Relaxed structures: Sr2H2BrI

In Sr2H2BrI, one I atom in 8 was replaced by Cl, Se or Te. All runs used one cell of 48 atoms, in which the atoms and the lattice relaxed.

Sr2H2BrI (P4mm), relaxed in PBEsol:
{"group": "P4mm", "cell": {"a": 4.217, "c": 7.746}, "sites": [["Br", "1b", 0.5, 0.5, 0.144], ["H", "2c", 0, 0.5, 0.8309], ["I", "1a", 0, 0, 0.471], ["Sr", "1a", 0, 0, 0.0088], ["Sr", "1b", 0.5, 0.5, 0.6711]]}

Sr2H2BrI (P4mm), relaxed in r2SCAN+D3(BJ):
{"group": "P4mm", "cell": {"a": 4.245, "c": 7.88}, "sites": [["Br", "1b", 0.5, 0.5, 0.1435], ["H", "2c", 0, 0.5, 0.831], ["I", "1a", 0, 0, 0.4705], ["Sr", "1a", 0, 0, 0.0087], ["Sr", "1b", 0.5, 0.5, 0.6721]]}

Sr2H2BrI (P4mm), relaxed in HISS:
{"group": "P4mm", "cell": {"a": 4.241, "c": 8.052}, "sites": [["Br", "1b", 0.5, 0.5, 0.1401], ["H", "2c", 0, 0.5, 0.8312], ["I", "1a", 0, 0, 0.4735], ["Sr", "1a", 0, 0, 0.0064], ["Sr", "1b", 0.5, 0.5, 0.6742]]}

Cl substituting for I in Sr2H2BrI (P4mm), 1 in 8, relaxed in r2SCAN:
{"group": "I4mm", "cell": {"a": 11.968, "c": 16.18}, "sites": [["Br", "8d", 0, 0.246, 0.571], ["Br", "8d", 0, 0.2507, 0.0714], ["Cl", "2a", 0, 0, 0.7696], ["H", "8c", 0.1257, 0.1257, 0.413], ["H", "8c", 0.1263, 0.1263, 0.9177], ["H", "16e", 0.1246, 0.3743, 0.9148], ["I", "2a", 0, 0, 0.2359], ["I", "4b", 0, 0.5, 0.2358], ["I", "8c", 0.2478, 0.2478, 0.7351], ["Sr", "2a", 0, 0, 0.003], ["Sr", "2a", 0, 0, 0.4974], ["Sr", "4b", 0, 0.5, 0.0023], ["Sr", "8c", 0.2498, 0.2498, 0.5029], ["Sr", "8d", 0, 0.2446, 0.8356], ["Sr", "8d", 0, 0.2516, 0.3348]]}

Cl substituting for I in Sr2H2BrI (P4mm), 1 in 8, relaxed in PBEsol:
{"group": "I4mm", "cell": {"a": 11.87, "c": 15.485}, "sites": [["Br", "8d", 0, 0.2465, 0.5738], ["Br", "8d", 0, 0.2504, 0.0735], ["Cl", "2a", 0, 0, 0.765], ["H", "8c", 0.1254, 0.1254, 0.4138], ["H", "8c", 0.1261, 0.1261, 0.917], ["H", "16e", 0.1244, 0.374, 0.9144], ["I", "2a", 0, 0, 0.2349], ["I", "4b", 0, 0.5, 0.2349], ["I", "8c", 0.2491, 0.2491, 0.7342], ["Sr", "2a", 0, 0, 0.004], ["Sr", "2a", 0, 0, 0.501], ["Sr", "4b", 0, 0.5, 0.0033], ["Sr", "8c", 0.2499, 0.2499, 0.004], ["Sr", "8d", 0, 0.2445, 0.8328], ["Sr", "8d", 0, 0.2511, 0.3336]]}

Cl substituting for I in Sr2H2BrI (P4mm), 1 in 8, relaxed in r2SCAN+D3(BJ):
{"group": "I4mm", "cell": {"a": 11.948, "c": 15.713}, "sites": [["Br", "8d", 0, 0.2462, 0.5742], ["Br", "8d", 0, 0.2503, 0.0732], ["Cl", "2a", 0, 0, 0.7621], ["H", "8c", 0.1253, 0.1253, 0.414], ["H", "8c", 0.1257, 0.1257, 0.9165], ["H", "16e", 0.1245, 0.3741, 0.9146], ["I", "2a", 0, 0, 0.2347], ["I", "4b", 0, 0.5, 0.2346], ["I", "8c", 0.249, 0.249, 0.734], ["Sr", "2a", 0, 0, 0.0041], ["Sr", "2a", 0, 0, 0.5016], ["Sr", "4b", 0, 0.5, 0.0034], ["Sr", "8c", 0.2499, 0.2499, 0.0039], ["Sr", "8d", 0, 0.2444, 0.8329], ["Sr", "8d", 0, 0.251, 0.3342]]}

Cl substituting for I in Sr2H2BrI (P4mm), 1 in 8, relaxed in HSE06:
{"group": "I4mm", "cell": {"a": 11.896, "c": 16.701}, "sites": [["Br", "8d", 0, 0.2466, 0.5677], ["Br", "8d", 0, 0.2511, 0.0691], ["Cl", "2a", 0, 0, 0.7759], ["H", "8c", 0.1258, 0.1258, 0.4127], ["H", "8c", 0.1265, 0.1265, 0.9184], ["H", "16e", 0.1247, 0.3744, 0.9148], ["I", "2a", 0, 0, 0.2392], ["I", "4b", 0, 0.5, 0.2396], ["I", "8c", 0.2471, 0.2471, 0.7385], ["Sr", "2a", 0, 0, 0.0005], ["Sr", "2a", 0, 0, 0.4939], ["Sr", "4b", 0, 0.5, 0.4992], ["Sr", "8c", 0.2497, 0.2497, 0.5001], ["Sr", "8d", 0, 0.245, 0.8378], ["Sr", "8d", 0, 0.2518, 0.336]]}

Cl substituting for I in Sr2H2BrI (P4mm), 1 in 8, relaxed in HISS:
{"group": "I4mm", "cell": {"a": 11.917, "c": 16.221}, "sites": [["Br", "8d", 0, 0.2461, 0.5702], ["Br", "8d", 0, 0.2509, 0.0712], ["Cl", "2a", 0, 0, 0.7725], ["H", "8c", 0.1256, 0.1256, 0.4127], ["H", "8c", 0.1265, 0.1265, 0.9182], ["H", "16e", 0.1246, 0.3743, 0.9147], ["I", "2a", 0, 0, 0.236], ["I", "4b", 0, 0.5, 0.2362], ["I", "8c", 0.2476, 0.2476, 0.7355], ["Sr", "2a", 0, 0, 0.0029], ["Sr", "2a", 0, 0, 0.4964], ["Sr", "4b", 0, 0.5, 0.0018], ["Sr", "8c", 0.2498, 0.2498, 0.5025], ["Sr", "8d", 0, 0.2447, 0.8362], ["Sr", "8d", 0, 0.2517, 0.3348]]}

Se substituting for I in Sr2H2BrI (P4mm), 1 in 8, spin-polarized, relaxed in r2SCAN:
{"group": "I4mm", "cell": {"a": 12.033, "c": 16.024}, "sites": [["Br", "8d", 0, 0.2449, 0.5725], ["Br", "8d", 0, 0.2499, 0.0698], ["H", "8c", 0.1252, 0.1252, 0.4134], ["H", "8c", 0.126, 0.126, 0.9165], ["H", "16e", 0.1243, 0.3744, 0.4154], ["I", "2a", 0, 0, 0.2353], ["I", "4b", 0, 0.5, 0.2345], ["I", "8c", 0.2499, 0.2499, 0.7351], ["Se", "2a", 0, 0, 0.7717], ["Sr", "2a", 0, 0, 0.0036], ["Sr", "2a", 0, 0, 0.4976], ["Sr", "4b", 0, 0.5, 0.0031], ["Sr", "8c", 0.2491, 0.2491, 0.5033], ["Sr", "8d", 0, 0.248, 0.8348], ["Sr", "8d", 0, 0.2508, 0.3347]]}

Se substituting for I in Sr2H2BrI (P4mm), 1 in 8, spin-polarized, relaxed in PBEsol:
{"group": "I4mm", "cell": {"a": 11.937, "c": 15.313}, "sites": [["Br", "8d", 0, 0.246, 0.5755], ["Br", "8d", 0, 0.2491, 0.0707], ["H", "8c", 0.1246, 0.1246, 0.4146], ["H", "8c", 0.1268, 0.1268, 0.9158], ["H", "16e", 0.1247, 0.3744, 0.4148], ["I", "2a", 0, 0, 0.2343], ["I", "4b", 0, 0.5, 0.2337], ["I", "8c", 0.2491, 0.2491, 0.2345], ["Se", "2a", 0, 0, 0.7712], ["Sr", "2a", 0, 0, 0.0027], ["Sr", "2a", 0, 0, 0.5032], ["Sr", "4b", 0, 0.5, 0.0032], ["Sr", "8c", 0.249, 0.249, 0.5043], ["Sr", "8d", 0, 0.2471, 0.8317], ["Sr", "8d", 0, 0.25, 0.3336]]}

Se substituting for I in Sr2H2BrI (P4mm), 1 in 8, spin-polarized, relaxed in r2SCAN+D3(BJ):
{"group": "I4mm", "cell": {"a": 12.004, "c": 15.621}, "sites": [["Br", "8d", 0, 0.2451, 0.5751], ["Br", "8d", 0, 0.2497, 0.0713], ["H", "8c", 0.125, 0.125, 0.4141], ["H", "8c", 0.1258, 0.1258, 0.9156], ["H", "16e", 0.1245, 0.3745, 0.4151], ["I", "2a", 0, 0, 0.2344], ["I", "4b", 0, 0.5, 0.2337], ["I", "8c", 0.2494, 0.2494, 0.2342], ["Se", "2a", 0, 0, 0.7674], ["Sr", "2a", 0, 0, 0.004], ["Sr", "2a", 0, 0, 0.5008], ["Sr", "4b", 0, 0.5, 0.0036], ["Sr", "8c", 0.2493, 0.2493, 0.5041], ["Sr", "8d", 0, 0.2477, 0.8327], ["Sr", "8d", 0, 0.2504, 0.334]]}

Se substituting for I in Sr2H2BrI (P4mm), 1 in 8, spin-polarized, relaxed in HSE06:
{"group": "I4mm", "cell": {"a": 11.972, "c": 16.448}, "sites": [["Br", "8d", 0, 0.2453, 0.5693], ["Br", "8d", 0, 0.2505, 0.0684], ["H", "8c", 0.1255, 0.1255, 0.4128], ["H", "8c", 0.1256, 0.1256, 0.917], ["H", "16e", 0.1242, 0.3745, 0.4155], ["I", "2a", 0, 0, 0.238], ["I", "4b", 0, 0.5, 0.2374], ["I", "8c", 0.2492, 0.2492, 0.7379], ["Se", "2a", 0, 0, 0.7753], ["Sr", "2a", 0, 0, 0.0026], ["Sr", "2a", 0, 0, 0.4941], ["Sr", "4b", 0, 0.5, 0.0011], ["Sr", "8c", 0.2492, 0.2492, 0.5009], ["Sr", "8d", 0, 0.2487, 0.837], ["Sr", "8d", 0, 0.2512, 0.3356]]}

Se substituting for I in Sr2H2BrI (P4mm), 1 in 8, spin-polarized, relaxed in HISS:
{"group": "I4mm", "cell": {"a": 11.975, "c": 16.088}, "sites": [["Br", "8d", 0, 0.2449, 0.5714], ["Br", "8d", 0, 0.2504, 0.0702], ["H", "8c", 0.1254, 0.1254, 0.9167], ["H", "8c", 0.1255, 0.1255, 0.4129], ["H", "16e", 0.1243, 0.3748, 0.4154], ["I", "2a", 0, 0, 0.2357], ["I", "4b", 0, 0.5, 0.2348], ["I", "8c", 0.2496, 0.2496, 0.7356], ["Se", "2a", 0, 0, 0.77], ["Sr", "2a", 0, 0, 0.0046], ["Sr", "2a", 0, 0, 0.4964], ["Sr", "4b", 0, 0.5, 0.0032], ["Sr", "8c", 0.2494, 0.2494, 0.5027], ["Sr", "8d", 0, 0.2486, 0.8359], ["Sr", "8d", 0, 0.2511, 0.3348]]}

Te substituting for I in Sr2H2BrI (P4mm), 1 in 8, spin-polarized, relaxed in r2SCAN:
{"group": "I4mm", "cell": {"a": 12.082, "c": 15.994}, "sites": [["Br", "8d", 0, 0.246, 0.572], ["Br", "8d", 0, 0.2496, 0.0688], ["H", "8c", 0.1249, 0.1249, 0.4144], ["H", "8c", 0.1256, 0.1256, 0.915], ["H", "16e", 0.1234, 0.3742, 0.4161], ["I", "2a", 0, 0, 0.2357], ["I", "4b", 0, 0.5, 0.2346], ["I", "8c", 0.2486, 0.2486, 0.2361], ["Sr", "2a", 0, 0, 0.0027], ["Sr", "2a", 0, 0, 0.4991], ["Sr", "4b", 0, 0.5, 0.0043], ["Sr", "8c", 0.2491, 0.2491, 0.5036], ["Sr", "8d", 0, 0.2499, 0.3357], ["Sr", "8d", 0, 0.2523, 0.8364], ["Te", "2a", 0, 0, 0.755]]}

Te substituting for I in Sr2H2BrI (P4mm), 1 in 8, spin-polarized, relaxed in PBEsol:
{"group": "I4mm", "cell": {"a": 11.978, "c": 15.314}, "sites": [["Br", "8d", 0, 0.2471, 0.5746], ["Br", "8d", 0, 0.249, 0.0699], ["H", "8c", 0.1244, 0.1244, 0.4152], ["H", "8c", 0.1259, 0.1259, 0.9143], ["H", "16e", 0.1236, 0.3739, 0.4157], ["I", "2a", 0, 0, 0.2344], ["I", "4b", 0, 0.5, 0.234], ["I", "8c", 0.2485, 0.2485, 0.2355], ["Sr", "2a", 0, 0, 0.0025], ["Sr", "2a", 0, 0, 0.5039], ["Sr", "4b", 0, 0.5, 0.0044], ["Sr", "8c", 0.2489, 0.2489, 0.5045], ["Sr", "8d", 0, 0.2493, 0.3345], ["Sr", "8d", 0, 0.2518, 0.8339], ["Te", "2a", 0, 0, 0.7548]]}

Te substituting for I in Sr2H2BrI (P4mm), 1 in 8, spin-polarized, relaxed in r2SCAN+D3(BJ):
{"group": "I4mm", "cell": {"a": 12.045, "c": 15.657}, "sites": [["Br", "8d", 0, 0.2461, 0.5739], ["Br", "8d", 0, 0.2496, 0.0704], ["H", "8c", 0.1248, 0.1248, 0.4145], ["H", "8c", 0.1254, 0.1254, 0.9147], ["H", "16e", 0.1234, 0.3741, 0.4159], ["I", "2a", 0, 0, 0.2344], ["I", "4b", 0, 0.5, 0.2336], ["I", "8c", 0.2486, 0.2486, 0.2351], ["Sr", "2a", 0, 0, 0.0036], ["Sr", "2a", 0, 0, 0.5007], ["Sr", "4b", 0, 0.5, 0.005], ["Sr", "8c", 0.2491, 0.2491, 0.5043], ["Sr", "8d", 0, 0.2498, 0.3347], ["Sr", "8d", 0, 0.2521, 0.835], ["Te", "2a", 0, 0, 0.753]]}

Te substituting for I in Sr2H2BrI (P4mm), 1 in 8, spin-polarized, relaxed in HSE06:
{"group": "I4mm", "cell": {"a": 12.027, "c": 16.357}, "sites": [["Br", "8d", 0, 0.2459, 0.5699], ["Br", "8d", 0, 0.2498, 0.0674], ["H", "8c", 0.1252, 0.1252, 0.4141], ["H", "8c", 0.1253, 0.1253, 0.9151], ["H", "16e", 0.1232, 0.3743, 0.4163], ["I", "2a", 0, 0, 0.2386], ["I", "4b", 0, 0.5, 0.237], ["I", "8c", 0.2488, 0.2488, 0.2388], ["Sr", "2a", 0, 0, 0.001], ["Sr", "2a", 0, 0, 0.496], ["Sr", "4b", 0, 0.5, 0.0027], ["Sr", "8c", 0.2491, 0.2491, 0.5013], ["Sr", "8d", 0, 0.2502, 0.3365], ["Sr", "8d", 0, 0.2527, 0.8378], ["Te", "2a", 0, 0, 0.7579]]}

Te substituting for I in Sr2H2BrI (P4mm), 1 in 8, spin-polarized, relaxed in HISS:
{"group": "I4mm", "cell": {"a": 12.025, "c": 16.038}, "sites": [["Br", "8d", 0, 0.2456, 0.5714], ["Br", "8d", 0, 0.2499, 0.0692], ["H", "8c", 0.1251, 0.1251, 0.9153], ["H", "8c", 0.1252, 0.1252, 0.4139], ["H", "16e", 0.1233, 0.3744, 0.4162], ["I", "2a", 0, 0, 0.2361], ["I", "4b", 0, 0.5, 0.2347], ["I", "8c", 0.2489, 0.2489, 0.2364], ["Sr", "2a", 0, 0, 0.0035], ["Sr", "2a", 0, 0, 0.4972], ["Sr", "4b", 0, 0.5, 0.0045], ["Sr", "8c", 0.2493, 0.2493, 0.5032], ["Sr", "8d", 0, 0.2503, 0.3356], ["Sr", "8d", 0, 0.2524, 0.837], ["Te", "2a", 0, 0, 0.7539]]}
